Relaxed point defects in YZr5N4 (C2/m)

Each is one defect in a periodic cell, named by the atoms that it adds and removes. Nearby atoms may have rearranged, and its site needn't be the most stable one. Unless it was free, the lattice is the bulk crystal's, which may come from another functional.

One Zr vacancy (N24Y6Zr29), relaxed in r2SCAN:
59
Lattice="5.3654 -4.9809 6.475 5.3654 4.9809 6.475 -3.3419 0 12.9676" pbc="T T T"
N 3.05 -1.757 5.882
N 3.05 1.757 5.882
Y -1.658 0 6.496
N 0.639 0 6.965
Zr 2.806 0 7.338
N 4.933 0 8.128
N 4.939 -3.297 8.159
N 4.939 3.297 8.159
Zr 0.261 -1.661 8.518
Zr 0.261 1.661 8.518
Zr 4.434 -1.655 9.683
Zr 4.434 1.655 9.683
Zr -2.381 0 9.768
Zr 8.877 -1.66 10.888
Zr 1.781 0 10.912
Zr 8.877 1.66 10.888
N 4.031 -3.322 11.236
N 4.035 0 11.217
N 4.031 3.322 11.236
Zr 6.272 -3.318 11.914
Zr 6.224 0 11.934
Zr 6.272 3.318 11.914
N 8.459 0 12.341
N 1.412 -1.656 12.441
N 1.412 1.656 12.441
Y 10.726 0 12.947
Y 3.694 -1.663 12.959
Y 3.694 1.663 12.959
N 5.967 -1.668 13.471
N 5.967 1.668 13.471
N -1.075 0 13.662
Zr 8.15 -1.622 13.928
Zr 8.15 1.622 13.928
Zr 1.134 -3.306 14.014
Zr 1.144 0 13.953
Zr 1.134 3.306 14.014
N 3.351 -3.319 14.694
N 3.327 0 14.694
N 3.351 3.319 14.694
Zr 5.632 0 15.001
Zr 2.962 -1.64 16.222
Zr 9.826 0 16.194
Zr 2.962 1.64 16.222
Zr 7.16 -1.658 17.401
Zr 7.16 1.658 17.401
N 2.389 -3.292 17.706
N 2.663 0 17.672
N 2.389 3.292 17.706
Zr 4.587 -3.328 18.536
Zr 4.639 0 18.538
Zr 4.587 3.328 18.536
N 6.819 0 18.926
Y 1.988 -1.631 19.376
Y 1.988 1.631 19.376
N 4.257 -1.657 20.051
N 4.257 1.657 20.051
Zr 3.786 -3.304 21.533
Zr 3.823 0 21.525
Zr 3.786 3.304 21.533

One N vacancy (N23Y6Zr30), relaxed in r2SCAN:
59
Lattice="5.3654 -4.9809 6.475 5.3654 4.9809 6.475 -3.3419 0 12.9676" pbc="T T T"
Zr -0.8 0 3.24
Zr 3.319 0 4.375
N 3.09 -1.67 5.9
N 3.09 1.67 5.9
Y 5.357 -1.684 6.499
Y -1.663 0 6.497
Y 5.357 1.684 6.499
N 0.597 0 7.078
Zr 2.818 0 7.442
Zr 2.802 -3.32 7.464
Zr 2.802 3.32 7.464
N 4.984 -3.316 8.182
N 4.98 0 8.201
N 4.984 3.316 8.182
Zr 0.217 -1.665 8.554
Zr 0.217 1.665 8.554
Zr 4.551 -1.65 9.717
Zr 4.551 1.65 9.717
Zr 8.846 -1.676 10.889
Zr 1.836 0 10.907
Zr 8.846 1.676 10.889
N 4.082 -3.324 11.246
N 4.075 0 11.243
N 4.082 3.324 11.246
Zr 6.251 -3.323 11.989
Zr 6.25 0 11.994
Zr 6.251 3.323 11.989
N 1.427 -1.655 12.385
N 8.452 0 12.372
N 1.427 1.655 12.385
Y 3.698 -1.656 12.969
Y 3.698 1.656 12.969
N 5.964 -1.651 13.536
N -1.074 0 13.498
N 5.964 1.651 13.536
Zr 1.132 -3.311 13.935
Zr 1.132 3.311 13.935
Zr 1.126 0 13.958
N 3.332 -3.325 14.692
N 3.307 0 14.724
N 3.332 3.325 14.692
Zr -1.482 -1.655 15.011
Zr 5.555 0 15.047
Zr -1.482 1.655 15.011
Zr 2.834 -1.701 16.161
Zr 2.834 1.701 16.161
Zr 7.226 -1.664 17.373
Zr 7.226 1.664 17.373
N 2.389 -3.31 17.704
N 2.389 3.31 17.704
Zr 4.586 -3.307 18.452
Zr 4.673 0 18.475
Zr 4.586 3.307 18.452
N 6.826 0 18.874
N 4.302 -1.665 19.988
N 4.302 1.665 19.988
Zr 3.889 0 21.473
Zr 8.213 0 22.674
Y 7.386 0 25.896
